Relaxed structures from a DFT study of an O vacancy near the interface of amorphous HfO2 on amorphous InGa3Zn2O8

They can include metastable forms and reference structures, such as a clean host or a free molecule. Learned potentials proposed many of the starting structures, and made any amorphous part.

A reaction's end (Ga30H2Hf40In10O159Zn20, charge +2), relaxed in r2SCAN:
261
Lattice="11 0 0 0 11 0 0 0 25.96" pbc="T T T"
O 6.321 8.383 0.016
Ga 0.872 4.849 0.215
O 0.621 1.313 0.347
Ga 1.831 9.337 0.544
O 4.519 5.738 0.727
O 4.286 10.978 0.658
O 0.623 7.974 0.778
O 3.472 8.453 0.92
Zn 4.769 1.881 0.99
O 10.273 5.82 0.952
In 9.726 2.434 1.081
O 7.694 9.954 1.352
Zn 7.279 0.851 1.738
O 1.839 5.495 1.705
O 7.19 5.87 1.711
Zn 7.099 7.967 1.807
In 9.783 9.829 1.845
O 1.021 10.342 1.909
Ga 1.394 1.282 2.103
O 6.223 2.603 2.144
Zn 5.735 4.563 2.096
Ga 4.51 9.757 2.095
O 3.15 2.011 2.16
Ga 0.509 6.766 2.282
O 9.081 7.781 2.32
O 0.585 3.022 2.36
O 9.337 0.866 2.475
O 8.895 3.712 2.546
Ga 8.903 5.592 2.528
In 3.468 6.757 2.475
Zn 2.636 3.823 2.689
O 5.241 8.059 2.865
O 5.769 0.038 2.987
O 1.696 7.852 3.181
O 4.253 4.875 3.365
O 3.335 10.153 3.459
Zn 7.573 2.844 3.625
O 10.589 5.779 3.568
Zn 4.054 0.995 3.677
Ga 1.493 9.666 3.714
Ga 0.171 4.047 3.878
O 1.172 0.743 4.035
O 10.323 9.636 3.994
O 8.162 6.051 4.277
In 10.093 0.788 4.505
In 9.099 7.925 4.484
Ga 6.756 10.618 4.46
O 1.905 4.241 4.557
Ga 5.498 7.845 4.707
O 7.135 8.857 4.676
O 8.03 0.94 4.936
O 3.475 6.864 4.856
O 10.233 2.938 5.012
O 6.621 3.536 5.09
Ga 3.479 5.013 5.145
O 3.702 1.92 5.261
Ga 7.227 5.168 5.546
O 1.653 9.376 5.591
O 5.894 6.402 5.734
O 5.892 0.192 5.982
In 1.927 1.165 5.989
Zn 5.096 2.842 6.137
Ga 2.776 8.043 6.053
O 4.591 8.658 6.327
O 9.762 7.886 6.459
O 10.822 0.305 6.566
Zn 0.035 9.309 6.678
Ga 7.48 1.053 6.759
Ga 10.477 3.347 6.782
O 4.101 4.474 6.811
Ga 4.756 10.336 7.105
O 10.512 5.116 7.201
O 1.111 2.629 7.253
O 7.939 5.165 7.272
O 3.067 0.011 7.434
Zn 5.643 7.196 7.43
O 6.341 2.275 7.555
O 9.131 2.279 7.586
Ga 9.115 6.594 7.602
O 2.045 7.472 7.651
O 8.329 10.72 7.813
Zn 0.947 5.905 8.024
Ga 9.944 0.593 8.232
O 7.403 7.598 8.243
O 5.795 10.327 8.614
In 7.728 3.566 8.652
Ga 4.237 4.607 8.705
O 0.422 9.826 8.683
O 4.536 6.606 8.916
Ga 7.47 9.363 8.867
Ga 2.23 10.313 8.925
Zn 1.816 2.471 8.955
Zn 5.543 1.397 9.122
O 3.791 2.809 9.146
O 10.219 6.873 9.178
O 2.313 5.407 9.379
Ga 2.838 7.366 9.382
O 6.025 4.571 9.506
O 3.485 9.137 9.586
O 2.048 0.745 10.043
Ga 10.751 8.665 10.012
O 9.906 0.95 10.082
O 7.2 2.002 10.052
O 8.971 9.275 10.144
In 6.362 6.553 10.189
O 0.827 3.05 10.545
O 8.815 4.146 10.493
O 6.449 8.768 10.517
Ga 9.575 5.841 10.634
O 1.379 7.806 10.595
Ga 4.89 9.81 10.694
O 4.972 0.637 10.801
Ga 8.279 0.871 11.001
Ga 1.639 4.632 10.966
Zn 0.525 0.502 11.167
In 3.506 1.994 11.161
O 8.18 6.813 11.208
Zn 6.991 3.402 11.5
O 3.335 4.078 11.534
O 0.075 5.398 11.619
Ga 7.99 8.734 11.701
O 0.157 9.637 11.844
O 5.242 6.593 11.932
In 10.162 3.076 11.98
O 7.756 10.623 12.236
O 4.502 9.325 12.425
O 8.244 2.089 12.494
H 5.866 3.856 12.494
Ga 4.013 5.436 12.477
Ga 1.24 8.117 12.484
O 2.357 6.444 12.848
O 2.945 1.079 12.909
O 0.031 1.318 12.897
Zn 5.742 8.036 13.205
O 1.291 3.723 13.315
O 10.721 7.429 13.373
O 7.66 8.189 13.422
Zn 10.314 10.401 13.425
Zn 3.476 10.305 13.611
O 9.688 4.251 13.678
Hf 0.305 5.506 13.773
Hf 7.428 0.829 14.066
Hf 1.667 1.999 14.101
H 7.067 5.132 14.134
O 2.154 8.689 14.114
O 4.296 5.298 14.301
Zn 9.071 7.557 14.571
O 5.707 1.908 14.814
Hf 3.187 7.022 14.797
O 8.865 10.666 14.752
O 7.051 4.685 14.992
O 4.984 7.903 14.997
O 0.346 10.615 15.071
O 6.161 10.488 15.239
O 8.57 2.124 15.277
Hf 5.049 3.733 15.281
O 1.647 5.726 15.316
O 3.058 10.883 15.423
O 3.136 2.903 15.473
O 10.032 5.943 15.485
Hf 9.017 4.099 15.649
O 0.632 1.985 15.845
Hf 9.962 0.824 16.099
O 8.024 7.804 16.23
Hf 1.525 9.489 16.172
Hf 4.759 0.557 16.299
Hf 6.24 8.761 16.414
O 2.67 7.732 16.641
O 10.938 8.108 16.736
O 10.874 4.075 16.928
Hf 0.568 6.168 16.988
Hf 1.842 3.005 17.196
O 5.376 4.089 17.155
O 8.274 4.458 17.462
O 4.783 9.831 17.507
O 10.045 10.424 17.567
O 6.044 1.246 17.704
O 5.46 7.266 17.651
Hf 9.123 8.538 17.839
O 3.505 1.865 17.871
O 9.515 1.905 17.865
O 2.133 10.16 17.902
O 2.086 4.878 17.973
O 7.404 9.679 17.989
Hf 6.772 5.718 18.055
Hf 3.624 8.152 18.47
O 1.032 1.826 18.642
Hf 10.016 3.714 18.842
O 10.68 5.818 18.824
O 8.155 6.939 18.814
Hf 5.268 2.835 18.881
O 1.653 7.621 19.068
Hf 10.147 0.541 19.268
Hf 6.561 0.063 19.361
Hf 2.692 0.534 19.357
O 6.027 4.784 19.563
O 10.107 8.438 19.612
O 3.797 6.459 19.66
O 6.958 2.155 19.866
Hf 1.76 5.708 19.904
O 4.678 0.974 19.998
O 3.435 9.501 20.049
O 8.716 4.569 20.078
O 0.805 10.802 20.193
O 8.462 10.869 20.182
O 0.65 3.99 20.263
O 9.84 2.188 20.477
O 4.152 3.449 20.462
Hf 9.451 6.488 20.468
Hf 0.889 8.807 20.601
O 6.222 9.81 20.987
O 2.364 1.657 21.145
Hf 4.689 5.335 21.245
O 0.383 6.79 21.288
Hf 7.663 3.321 21.369
O 8.126 7.7 21.4
Hf 0.566 2.394 21.532
O 2.618 5.585 21.737
Hf 4.412 9.075 21.879
Hf 8.171 9.648 21.882
O 6.601 4.907 22.045
O 5.316 7.203 22.003
O 10.322 9.503 21.986
Hf 4.207 2.043 22.059
O 2.321 8.438 22.108
O 9.095 5.563 22.372
O 6.232 2.176 22.517
O 4.228 10.987 22.523
O 4.219 4.002 22.933
O 8.703 2.814 23.015
Hf 7.243 6.669 22.957
O 0.482 3.535 23.131
Hf 1.645 6.768 23.099
O 0.439 0.975 23.212
O 7.25 8.708 23.535
O 8.721 10.771 23.544
Hf 10.726 10.188 23.81
Hf 9.631 4.422 23.945
O 3.174 1.725 24.033
O 0.337 8.208 23.967
O 4.299 8.934 24.017
Hf 7.103 2.193 24.435
O 3.129 6.378 24.394
O 0.328 5.798 24.522
O 5.821 5.981 24.48
Hf 3.927 10.867 24.566
O 6.071 0.305 24.679
Hf 1.266 2.207 24.659
O 8.559 6.451 24.664
Hf 4.145 4.496 24.84
O 1.91 10.276 24.934
O 8.04 3.89 25.156
Hf 7.514 9.982 25.189
O 5.418 3 25.412
Hf 10.212 7.365 25.415
Hf 4.66 7.471 25.372
O 10.688 3.494 25.531
O 2.336 3.834 25.493
O 9.636 9.408 25.553
Zn 7.21 5.481 25.82
O 8.2 1.231 25.895

A reaction's end (Ga30H2Hf40In10O159Zn20, charge +2), relaxed in r2SCAN:
261
Lattice="11 0 0 0 11 0 0 0 25.96" pbc="T T T"
O 6.304 8.393 0.014
Ga 0.868 4.838 0.216
O 0.627 1.321 0.357
Ga 1.827 9.346 0.547
O 4.517 5.739 0.735
O 4.29 10.99 0.658
O 0.606 7.995 0.781
O 3.471 8.464 0.915
Zn 4.77 1.892 0.981
O 10.277 5.823 0.955
In 9.721 2.441 1.079
O 7.701 9.96 1.344
Zn 7.279 0.857 1.73
O 1.846 5.503 1.697
O 7.202 5.888 1.709
Zn 7.108 7.979 1.794
In 9.795 9.843 1.838
O 1.035 10.356 1.922
Ga 1.41 1.303 2.102
O 6.216 2.63 2.144
Zn 5.731 4.591 2.082
Ga 4.517 9.777 2.092
O 3.165 2.034 2.17
Ga 0.522 6.783 2.274
O 9.095 7.805 2.319
O 0.598 3.041 2.361
O 9.341 0.878 2.476
O 8.899 3.725 2.545
Ga 8.921 5.606 2.519
In 3.476 6.777 2.467
Zn 2.667 3.849 2.698
O 5.247 8.086 2.857
O 5.79 0.065 2.999
O 1.716 7.866 3.172
O 4.271 4.92 3.383
O 3.356 10.179 3.47
Zn 7.557 2.883 3.614
O 10.611 5.801 3.564
Zn 4.08 1.026 3.681
Ga 1.518 9.677 3.723
Ga 0.208 4.08 3.87
O 1.196 0.772 4.038
O 10.334 9.67 4.01
O 8.194 6.08 4.267
In 10.118 0.837 4.5
In 9.098 7.965 4.476
Ga 6.782 10.662 4.475
O 1.939 4.269 4.568
Ga 5.48 7.893 4.699
O 7.135 8.894 4.686
O 3.493 6.916 4.889
O 8.063 0.981 4.951
O 10.272 2.998 5.029
O 6.65 3.575 5.111
Ga 3.503 5.063 5.166
O 3.75 1.949 5.277
Ga 7.249 5.217 5.531
O 1.663 9.376 5.601
O 5.921 6.451 5.715
O 5.944 0.237 6.014
In 1.956 1.21 5.982
Ga 2.792 8.066 6.117
Zn 5.121 2.897 6.168
O 4.614 8.716 6.346
O 9.777 7.927 6.45
O 10.866 0.374 6.567
Zn 0.02 9.379 6.64
Ga 7.527 1.102 6.775
Ga 10.554 3.421 6.786
O 4.138 4.536 6.843
Ga 4.784 10.398 7.125
O 1.178 2.692 7.249
O 10.591 5.157 7.348
O 7.976 5.251 7.262
O 3.081 0.036 7.414
Zn 5.726 7.29 7.389
O 6.407 2.347 7.572
O 9.222 2.342 7.601
Ga 9.188 6.641 7.612
O 2.095 7.495 7.728
O 8.395 10.814 7.857
Ga 10.038 0.66 8.277
Zn 0.995 5.945 8.275
O 7.441 7.7 8.271
In 7.816 3.62 8.597
O 5.812 10.443 8.648
O 0.393 9.898 8.669
Ga 4.299 4.705 8.752
Zn 1.938 2.652 8.917
O 4.646 6.674 8.88
Ga 7.496 9.479 8.886
Ga 2.224 10.355 8.898
O 3.91 2.902 9.141
Zn 5.556 1.532 9.173
O 10.239 6.949 9.215
Ga 2.93 7.441 9.446
O 6.152 4.632 9.643
O 2.483 5.532 9.586
O 3.513 9.224 9.612
O 1.982 0.809 9.949
Ga 10.753 8.738 10.014
O 7.293 2.034 10.06
O 10.042 1.137 10.155
In 6.409 6.723 10.154
O 8.987 9.392 10.154
O 8.932 4.155 10.438
O 6.489 8.911 10.544
O 1.38 7.89 10.59
O 1.387 3.225 10.674
Ga 9.609 5.891 10.665
Ga 4.915 9.957 10.701
O 4.934 0.786 10.843
Ga 8.407 0.99 11.052
In 3.359 2.057 11.17
O 8.211 6.875 11.21
Zn 0.701 0.407 11.325
Zn 7.074 3.605 11.282
Ga 2.02 4.915 11.376
O 0.069 5.297 11.596
In 10.548 3.132 11.732
O 3.681 4.056 11.727
Ga 8.03 8.815 11.71
O 5.191 6.7 11.867
O 0.071 9.609 11.884
O 7.931 10.742 12.292
O 4.594 9.472 12.44
Ga 4.939 5.066 12.529
Ga 1.107 8.037 12.485
O 7.948 2.241 12.625
H 6.305 4.185 12.632
O 2.596 0.892 12.737
O 2.118 6.319 12.771
O 10.854 1.347 12.863
H 8.545 2.872 13.12
Zn 5.713 8.091 13.197
O 1.263 3.651 13.312
O 10.577 7.327 13.34
O 7.627 8.29 13.407
Zn 10.149 10.439 13.415
O 9.595 4.048 13.579
Zn 3.345 10.24 13.56
Hf 0.175 5.403 13.78
O 2.108 8.607 14.028
Hf 7.292 0.707 14.176
Hf 1.648 1.924 14.169
O 4.291 5.207 14.264
Zn 8.985 7.508 14.553
Hf 3.119 6.881 14.654
O 5.579 1.847 14.848
O 4.901 7.832 14.943
O 8.758 10.581 14.857
O 0.277 10.571 15.018
O 6.914 4.542 15.098
O 6.051 10.422 15.238
O 8.451 2.043 15.291
O 1.568 5.662 15.267
O 2.946 10.897 15.349
Hf 5.085 3.721 15.365
O 3.037 2.845 15.467
O 9.931 5.811 15.455
Hf 8.739 4.081 15.559
O 0.557 1.932 15.847
Hf 9.894 0.782 16.111
Hf 1.448 9.403 16.123
O 7.955 7.729 16.207
Hf 4.631 0.503 16.323
Hf 6.158 8.667 16.383
O 2.628 7.657 16.542
O 10.871 8.027 16.681
O 10.9 4.021 16.976
Hf 0.528 6.081 16.979
Hf 1.785 2.967 17.197
O 5.253 4.058 17.263
O 8.278 4.375 17.507
O 4.693 9.742 17.456
O 5.416 7.182 17.625
O 10.013 10.358 17.555
O 5.986 1.175 17.69
O 3.462 1.774 17.85
Hf 9.064 8.482 17.811
O 2.077 10.086 17.842
O 9.464 1.831 17.869
O 2.086 4.858 17.949
O 7.334 9.61 17.959
Hf 6.739 5.633 18.056
Hf 3.564 8.075 18.406
O 0.998 1.738 18.628
Hf 9.958 3.66 18.806
O 10.645 5.778 18.825
O 8.113 6.879 18.797
Hf 5.22 2.762 18.903
O 1.613 7.555 19.021
Hf 6.534 0.009 19.343
Hf 2.647 0.457 19.34
Hf 10.13 0.477 19.26
O 6.047 4.71 19.607
O 3.773 6.41 19.647
O 10.072 8.392 19.58
O 6.928 2.094 19.855
Hf 1.736 5.65 19.887
O 4.635 0.918 19.992
O 3.392 9.433 20.003
O 8.719 4.527 20.12
O 0.646 3.932 20.226
O 0.788 10.729 20.178
O 8.43 10.809 20.153
O 9.825 2.123 20.464
O 4.107 3.414 20.462
Hf 9.422 6.455 20.457
Hf 0.862 8.74 20.567
O 6.186 9.776 20.976
O 2.329 1.601 21.125
Hf 4.667 5.309 21.243
Hf 7.601 3.298 21.347
O 0.362 6.749 21.274
O 8.081 7.675 21.375
Hf 0.539 2.365 21.511
O 2.594 5.553 21.729
Hf 4.375 9.041 21.851
Hf 8.141 9.617 21.866
O 5.283 7.177 21.997
O 10.288 9.462 21.964
Hf 4.164 2.006 22.052
O 6.578 4.888 22.071
O 2.295 8.406 22.086
O 9.084 5.588 22.392
O 6.188 2.15 22.51
O 4.193 10.953 22.512
O 4.192 3.98 22.93
O 8.665 2.814 22.988
Hf 7.23 6.655 22.957
O 0.454 3.512 23.115
Hf 1.63 6.741 23.088
O 0.42 0.954 23.211
O 7.235 8.691 23.53
O 8.702 10.756 23.522
Hf 10.701 10.164 23.779
Hf 9.619 4.405 23.926
O 3.157 1.704 24.02
O 0.332 8.192 23.956
O 4.283 8.915 24.003
Hf 7.086 2.188 24.419
O 3.116 6.366 24.392
O 0.318 5.783 24.521
O 5.808 5.974 24.486
Hf 1.252 2.192 24.649
Hf 3.92 10.848 24.556
O 6.062 0.294 24.667
O 8.543 6.461 24.677
Hf 4.133 4.491 24.826
O 1.908 10.273 24.935
O 8.03 3.884 25.143
Hf 7.509 9.975 25.177
O 5.409 2.996 25.401
Hf 10.208 7.358 25.407
Hf 4.651 7.468 25.365
O 10.678 3.489 25.525
O 2.327 3.82 25.485
O 9.629 9.405 25.536
Zn 7.209 5.475 25.819
O 8.188 1.236 25.889

A reaction's end (Ga30H2Hf40In10O159Zn20, charge +2), relaxed in r2SCAN:
261
Lattice="11 0 0 0 11 0 0 0 25.96" pbc="T T T"
O 6.313 8.401 0.023
Ga 0.876 4.858 0.211
O 0.625 1.323 0.346
Ga 1.831 9.349 0.541
O 4.519 5.746 0.742
O 4.277 10.985 0.663
O 0.606 8.001 0.792
O 3.467 8.458 0.926
Zn 4.771 1.888 0.981
O 10.278 5.831 0.955
In 9.734 2.437 1.074
O 7.703 9.963 1.356
Zn 7.283 0.858 1.727
O 1.84 5.5 1.709
O 7.195 5.874 1.712
Zn 7.102 7.971 1.798
In 9.794 9.834 1.838
O 1.035 10.354 1.917
Ga 1.404 1.288 2.098
O 6.223 2.611 2.142
Zn 5.728 4.574 2.084
Ga 4.505 9.76 2.093
O 3.159 2.017 2.166
Ga 0.515 6.776 2.281
O 9.082 7.789 2.319
O 0.6 3.025 2.365
O 9.35 0.871 2.474
O 8.91 3.717 2.542
Ga 8.915 5.598 2.514
In 3.47 6.756 2.478
Zn 2.645 3.828 2.699
O 5.238 8.061 2.868
O 5.773 0.042 2.979
O 1.705 7.855 3.185
O 4.259 4.873 3.382
O 3.348 10.153 3.478
Zn 7.574 2.857 3.605
O 10.598 5.788 3.57
Zn 4.065 1.001 3.673
Ga 1.506 9.667 3.722
Ga 0.183 4.058 3.872
O 1.184 0.74 4.045
O 10.331 9.64 4.001
O 8.177 6.055 4.269
Ga 6.764 10.613 4.441
In 10.102 0.798 4.499
In 9.099 7.933 4.473
O 1.912 4.238 4.577
Ga 5.489 7.85 4.705
O 7.132 8.853 4.681
O 8.038 0.929 4.932
O 3.467 6.855 4.871
O 10.249 2.949 5.01
O 6.64 3.534 5.09
Ga 3.487 5.008 5.168
O 3.715 1.92 5.265
Ga 7.228 5.176 5.519
O 1.653 9.354 5.607
O 5.887 6.395 5.715
O 5.897 0.173 5.972
In 1.942 1.156 5.99
Zn 5.102 2.854 6.127
Ga 2.767 8.017 6.078
O 4.591 8.637 6.346
O 9.753 7.888 6.452
O 10.836 0.318 6.57
Ga 7.475 1.029 6.745
Zn 0.014 9.323 6.658
Ga 10.519 3.346 6.773
O 4.122 4.476 6.855
Ga 4.764 10.323 7.101
O 1.152 2.639 7.254
O 10.522 5.102 7.257
O 7.919 5.198 7.263
Zn 5.642 7.175 7.415
O 3.077 10.994 7.433
O 6.348 2.276 7.53
O 9.166 2.277 7.562
Ga 9.139 6.591 7.595
O 2.082 7.412 7.686
O 8.345 10.72 7.805
Zn 0.954 5.873 8.127
Ga 9.954 0.6 8.239
O 7.389 7.604 8.257
In 7.762 3.554 8.562
O 5.802 10.348 8.612
O 0.425 9.817 8.665
Ga 4.232 4.582 8.77
O 4.582 6.541 8.937
Ga 7.471 9.381 8.865
Ga 2.241 10.263 8.911
Zn 1.836 2.454 8.955
Zn 5.537 1.395 9.121
O 3.827 2.78 9.165
O 10.246 6.894 9.164
Ga 2.86 7.334 9.419
O 2.352 5.384 9.49
O 3.523 9.104 9.578
O 6.113 4.513 9.691
O 2.052 0.691 10.024
O 7.242 1.964 9.956
Ga 10.756 8.683 10.008
O 9.927 0.979 10.096
O 8.975 9.284 10.127
In 6.401 6.603 10.165
O 8.929 4.133 10.382
O 6.465 8.794 10.534
O 0.983 2.99 10.615
Ga 9.627 5.851 10.614
O 1.383 7.831 10.596
Ga 4.891 9.813 10.725
O 4.993 0.641 10.834
Ga 8.28 0.894 11.005
Ga 1.731 4.58 11.133
Zn 0.548 0.49 11.194
In 3.455 1.934 11.172
O 8.219 6.806 11.189
Zn 7.144 3.512 11.266
O 3.515 4.037 11.579
O 0.086 5.348 11.607
Ga 8.024 8.751 11.701
In 10.184 3.066 11.935
O 5.318 6.541 11.948
O 0.128 9.634 11.851
O 7.832 10.643 12.251
O 8.088 2.18 12.449
H 6.626 4.933 12.4
O 4.494 9.291 12.438
Ga 3.987 5.503 12.508
Ga 1.206 8.114 12.487
O 2.349 6.437 12.802
O 2.866 1.006 12.906
O 10.986 1.343 12.891
H 6.964 4.472 12.928
O 1.353 3.76 13.24
Zn 5.763 8.015 13.229
O 10.689 7.389 13.338
O 7.672 8.206 13.405
Zn 10.28 10.424 13.431
O 9.696 4.192 13.646
Zn 3.451 10.255 13.642
Hf 0.261 5.487 13.779
Hf 7.387 0.833 14.085
Hf 1.688 2.043 14.113
O 2.114 8.666 14.106
O 4.255 5.303 14.32
Zn 9.03 7.513 14.575
O 5.651 1.939 14.784
Hf 3.168 7.041 14.824
O 8.842 10.679 14.767
O 6.962 4.579 14.998
O 4.97 7.925 15.002
O 0.344 10.626 15.056
O 6.136 10.522 15.237
O 8.52 2.115 15.272
Hf 5.127 3.808 15.326
O 1.615 5.745 15.296
O 3.106 2.876 15.471
Hf 8.777 4.136 15.538
O 9.976 5.896 15.466
O 3.058 10.823 15.454
O 0.615 2.009 15.814
Hf 9.953 0.85 16.09
O 8 7.809 16.23
Hf 1.467 9.487 16.211
Hf 4.719 0.613 16.296
Hf 6.23 8.793 16.431
O 2.681 7.766 16.644
O 10.915 8.065 16.719
O 10.914 4.066 16.973
Hf 0.523 6.104 16.984
Hf 1.83 3.017 17.194
O 5.322 4.138 17.227
O 8.301 4.464 17.483
O 10.114 10.415 17.537
O 4.805 9.875 17.552
O 6.042 1.279 17.687
O 5.469 7.291 17.664
Hf 9.132 8.542 17.827
O 3.506 1.862 17.87
O 9.495 1.879 17.862
O 2.13 10.14 17.926
O 2.105 4.909 17.957
O 7.433 9.713 17.961
Hf 6.777 5.724 18.069
Hf 3.624 8.175 18.479
O 1.036 1.798 18.621
Hf 9.979 3.711 18.807
O 10.679 5.837 18.842
O 8.162 6.954 18.813
Hf 5.26 2.846 18.893
O 1.664 7.638 19.086
Hf 6.55 0.073 19.335
Hf 10.15 0.526 19.26
Hf 2.689 0.538 19.358
O 6.06 4.789 19.598
O 10.111 8.463 19.606
O 3.808 6.473 19.664
O 6.957 2.16 19.863
Hf 1.763 5.715 19.894
O 4.676 0.988 20.001
O 8.731 4.584 20.106
O 3.43 9.514 20.065
O 0.663 3.987 20.235
O 0.806 10.814 20.211
O 8.453 10.871 20.167
O 9.845 2.184 20.454
O 4.146 3.468 20.467
Hf 9.456 6.505 20.473
Hf 0.896 8.817 20.603
O 6.214 9.82 20.971
O 2.363 1.667 21.143
Hf 4.691 5.354 21.25
O 0.385 6.803 21.293
Hf 7.644 3.341 21.358
O 8.116 7.716 21.397
Hf 0.562 2.409 21.509
O 2.618 5.599 21.735
Hf 4.415 9.088 21.88
Hf 8.16 9.665 21.871
O 5.315 7.217 22.013
O 10.308 9.511 21.986
Hf 4.202 2.054 22.058
O 6.6 4.923 22.07
O 2.324 8.452 22.119
O 9.102 5.604 22.392
O 4.234 -0.001 22.529
O 6.224 2.187 22.519
O 4.214 4.013 22.936
O 8.699 2.833 22.997
Hf 7.245 6.689 22.962
O 0.474 3.543 23.121
Hf 1.646 6.781 23.095
O 0.436 0.985 23.211
O 7.238 8.729 23.533
O 8.71 10.79 23.54
Hf 10.715 10.201 23.801
Hf 9.636 4.428 23.932
O 3.172 1.737 24.033
O 0.338 8.222 23.969
O 4.298 8.946 24.024
Hf 7.106 2.206 24.426
O 3.126 6.386 24.403
O 0.33 5.81 24.524
O 5.816 5.993 24.491
Hf 1.263 2.216 24.649
Hf 3.925 10.879 24.567
O 6.069 0.322 24.692
O 8.548 6.482 24.681
Hf 4.145 4.506 24.838
O 1.911 10.288 24.935
O 8.045 3.901 25.146
Hf 7.513 9.993 25.186
O 5.422 3.013 25.413
Hf 10.213 7.377 25.41
Hf 4.656 7.483 25.372
O 10.69 3.506 25.529
O 2.337 3.842 25.492
O 9.632 9.422 25.548
Zn 7.211 5.487 25.818
O 8.205 1.246 25.896
